Relaxed structures: Fm-3m Al(100) on Fm-3m SrO(100)

13 cells of Al(100) on 8 of SrO(100), with [05-1] along [001]; the film is strained by +1.5% and +1.5% in the plane and −1.5% along its normal. The learned potential PET-MAD placed the film on the substrate, for up to three pairs of terminations. DFT then relaxed up to 6 Å on each side of the interface, with the rest of the substrate held and the rest of the film rigid, and the same atoms of each slab alone.

The interface (Al78O56Sr56), relaxed in r2SCAN+rVV10:
190
Lattice="7.2816 7.2816 0 -7.2816 7.2816 0 0 0 43.2" pbc="T T F"
Sr 0 0 7.31
Sr -3.641 3.641 7.31
Sr 0 3.641 7.31
Sr 3.64 3.641 7.31
Sr -3.641 7.282 7.31
Sr 0 7.282 7.31
Sr 3.64 7.282 7.31
Sr 0 10.922 7.31
O -1.822 5.457 7.381
O 1.819 5.457 7.381
O -5.462 9.098 7.381
O -1.821 9.098 7.381
O 1.819 9.098 7.381
O 5.46 9.098 7.381
O -1.821 12.738 7.381
O 1.819 12.738 7.381
O -0.001 0.001 9.862
Sr -1.82 1.822 9.861
Sr 1.821 1.822 9.861
O -3.642 3.642 9.862
O -0.001 3.642 9.862
O 3.639 3.642 9.862
Sr -5.461 5.463 9.861
Sr -1.82 5.463 9.861
Sr 1.821 5.463 9.861
Sr 5.462 5.463 9.861
O -3.642 7.283 9.862
O -0.001 7.283 9.862
O 3.639 7.283 9.862
Sr -1.82 9.104 9.861
Sr 1.821 9.104 9.861
O -0.001 10.924 9.862
Sr 0 0 12.442
O -1.82 1.82 12.442
O 1.82 1.82 12.442
Sr -3.641 3.641 12.442
Sr 0 3.641 12.442
Sr 3.641 3.641 12.442
O -5.461 5.461 12.442
O -1.82 5.461 12.442
O 1.82 5.461 12.442
O 5.461 5.461 12.442
Sr -3.641 7.282 12.442
Sr 0 7.282 12.442
Sr 3.641 7.282 12.442
O -1.82 9.102 12.442
O 1.82 9.102 12.442
Sr 0 10.922 12.442
O 0 0 15.016
Sr -1.82 1.82 15.016
Sr 1.82 1.82 15.016
O -3.641 3.641 15.016
O 0 3.641 15.016
O 3.641 3.641 15.016
Sr -5.461 5.461 15.016
Sr -1.82 5.461 15.016
Sr 1.82 5.461 15.016
Sr 5.461 5.461 15.016
O -3.641 7.282 15.016
O 0 7.282 15.016
O 3.641 7.282 15.016
Sr -1.82 9.102 15.016
Sr 1.82 9.102 15.016
O 0 10.922 15.016
Sr 0 0 17.591
O -1.82 1.82 17.591
O 1.82 1.82 17.591
Sr -3.641 3.641 17.591
Sr 0 3.641 17.591
Sr 3.641 3.641 17.591
O -5.461 5.461 17.591
O -1.82 5.461 17.591
O 1.82 5.461 17.591
O 5.461 5.461 17.591
Sr -3.641 7.282 17.591
Sr 0 7.282 17.591
Sr 3.641 7.282 17.591
O -1.82 9.102 17.591
O 1.82 9.102 17.591
Sr 0 10.922 17.591
Sr -1.813 1.818 20.125
Sr -1.806 5.456 20.149
Sr 1.817 5.468 20.128
Sr 5.453 5.484 20.139
O 3.644 7.279 20.125
Sr 1.833 9.095 20.125
Sr 1.816 1.833 20.207
O 0.033 3.615 20.173
O -3.657 3.679 20.16
Sr -5.444 5.465 20.194
O -7.207 7.28 20.221
O -0.046 7.321 20.165
Sr -1.819 9.111 20.162
O -3.637 10.869 20.222
O -0.008 10.935 20.186
O -3.656 7.326 20.292
O -1.8 1.811 22.507
O -1.811 5.476 22.532
O 1.807 5.475 22.514
O 5.471 5.472 22.52
O 1.807 9.119 22.499
Sr 0.011 10.918 22.717
Sr -0.081 3.727 22.813
Sr 3.62 3.869 22.835
Sr 0.127 7.223 22.783
Sr 3.603 7.313 22.765
Sr 7.088 7.3 22.845
Sr 3.736 10.778 22.762
Sr -3.496 7.208 22.87
O -5.401 5.457 23.003
O -1.848 9.194 23.13
O -5.413 9.104 23.194
Al 1.87 12.622 24.804
Al -1.772 9.227 24.946
Al 1.828 1.922 24.999
Al -1.552 6.773 25.943
Al -0.69 1.421 26.04
Al 1.637 4.647 25.959
Al 4.371 5.272 26.033
Al 0.458 10.353 26.03
Al -1.215 4.126 26.077
Al 1.099 7.527 26.059
Al 3.84 8.099 26.087
Al 3.296 10.878 26.114
Al -0.256 13.201 26.095
Al -3.651 8.171 26.8
Al 0.523 3.058 27.948
Al 3.331 3.495 27.852
Al -2.963 5.472 27.869
Al -6.183 7.567 27.854
Al -0.758 8.643 27.89
Al -1.237 11.418 27.941
Al 1.587 12.079 27.924
Al -2.333 2.512 28.028
Al -0.043 5.827 27.992
Al 2.733 6.405 27.984
Al 5.496 7.019 28.036
Al 2.117 9.21 27.985
Al -0.618 1.374 29.928
Al -1.207 4.186 29.907
Al 1.627 4.719 29.92
Al 4.393 5.266 29.922
Al -4.557 6.451 29.88
Al -1.785 6.987 29.898
Al 1.01 7.553 29.923
Al 3.808 8.099 29.949
Al -5.081 9.204 29.878
Al -2.337 9.748 29.89
Al 0.476 10.363 29.911
Al 3.275 10.922 29.922
Al -0.087 13.145 29.9
Al -2.324 2.5 31.859
Al 0.477 3.06 31.859
Al 3.277 3.62 31.859
Al -2.884 5.3 31.859
Al -0.083 5.86 31.859
Al 2.717 6.42 31.859
Al 5.518 6.981 31.859
Al -6.245 7.541 31.859
Al -3.444 8.101 31.859
Al -0.643 8.661 31.859
Al 2.157 9.221 31.859
Al -1.204 11.462 31.859
Al 1.597 12.022 31.859
Al -0.645 1.378 33.848
Al -1.206 4.179 33.848
Al 1.595 4.739 33.848
Al 4.396 5.299 33.848
Al -4.566 6.42 33.848
Al -1.766 6.98 33.848
Al 1.035 7.54 33.848
Al 3.836 8.1 33.848
Al -5.126 9.22 33.848
Al -2.326 9.78 33.848
Al 0.475 10.34 33.848
Al 3.275 10.9 33.848
Al -0.085 13.141 33.848
Al -2.326 2.497 35.853
Al 0.475 3.057 35.853
Al 3.275 3.617 35.853
Al -2.886 5.298 35.853
Al -0.086 5.858 35.853
Al 2.715 6.418 35.853
Al 5.516 6.978 35.853
Al -6.247 7.538 35.853
Al -3.446 8.098 35.853
Al -0.646 8.659 35.853
Al 2.155 9.219 35.853
Al -1.206 11.459 35.853
Al 1.595 12.019 35.853

The strained slab of Fm-3m Al(100) alone (Al78), relaxed in r2SCAN+rVV10:
78
Lattice="7.2816 7.2816 0 -7.2816 7.2816 0 0 0 23.04" pbc="T T F"
Al -0.634 1.394 6.579
Al -1.194 4.195 6.579
Al 1.606 4.755 6.579
Al 4.407 5.315 6.579
Al -4.555 6.435 6.579
Al -1.754 6.995 6.579
Al 1.046 7.555 6.579
Al 3.847 8.116 6.579
Al -5.115 9.236 6.579
Al -2.315 9.795 6.579
Al 0.486 10.356 6.579
Al 3.287 10.916 6.579
Al -0.074 13.157 6.579
Al -2.314 2.515 8.572
Al 0.486 3.075 8.572
Al 3.287 3.635 8.572
Al -2.874 5.315 8.572
Al -0.074 5.875 8.572
Al 2.727 6.435 8.572
Al 5.528 6.996 8.572
Al -6.235 7.556 8.572
Al -3.434 8.116 8.572
Al -0.634 8.676 8.572
Al 2.167 9.236 8.572
Al -1.194 11.477 8.572
Al 1.607 12.037 8.572
Al -0.633 1.395 10.556
Al -1.194 4.196 10.556
Al 1.607 4.756 10.556
Al 4.408 5.316 10.556
Al -4.554 6.436 10.556
Al -1.754 6.996 10.556
Al 1.047 7.556 10.556
Al 3.848 8.116 10.556
Al -5.114 9.237 10.556
Al -2.314 9.797 10.556
Al 0.487 10.357 10.556
Al 3.287 10.917 10.556
Al -0.073 13.158 10.556
Al -2.314 2.516 12.517
Al 0.487 3.076 12.517
Al 3.288 3.636 12.517
Al -2.874 5.316 12.517
Al -0.073 5.877 12.517
Al 2.728 6.437 12.517
Al 5.528 6.997 12.517
Al -6.234 7.557 12.517
Al -3.434 8.117 12.517
Al -0.633 8.677 12.517
Al 2.167 9.237 12.517
Al -1.193 11.478 12.517
Al 1.607 12.038 12.517
Al -0.635 1.395 14.506
Al -1.195 4.195 14.506
Al 1.605 4.755 14.506
Al 4.406 5.315 14.506
Al -4.556 6.436 14.506
Al -1.755 6.996 14.506
Al 1.045 7.556 14.506
Al 3.846 8.116 14.506
Al -5.116 9.236 14.506
Al -2.316 9.796 14.506
Al 0.485 10.357 14.506
Al 3.286 10.917 14.506
Al -0.075 13.157 14.506
Al -2.316 2.513 16.511
Al 0.485 3.074 16.511
Al 3.285 3.634 16.511
Al -2.876 5.314 16.511
Al -0.075 5.874 16.511
Al 2.725 6.434 16.511
Al 5.526 6.994 16.511
Al -6.237 7.554 16.511
Al -3.436 8.115 16.511
Al -0.635 8.675 16.511
Al 2.165 9.235 16.511
Al -1.196 11.475 16.511
Al 1.605 12.035 16.511
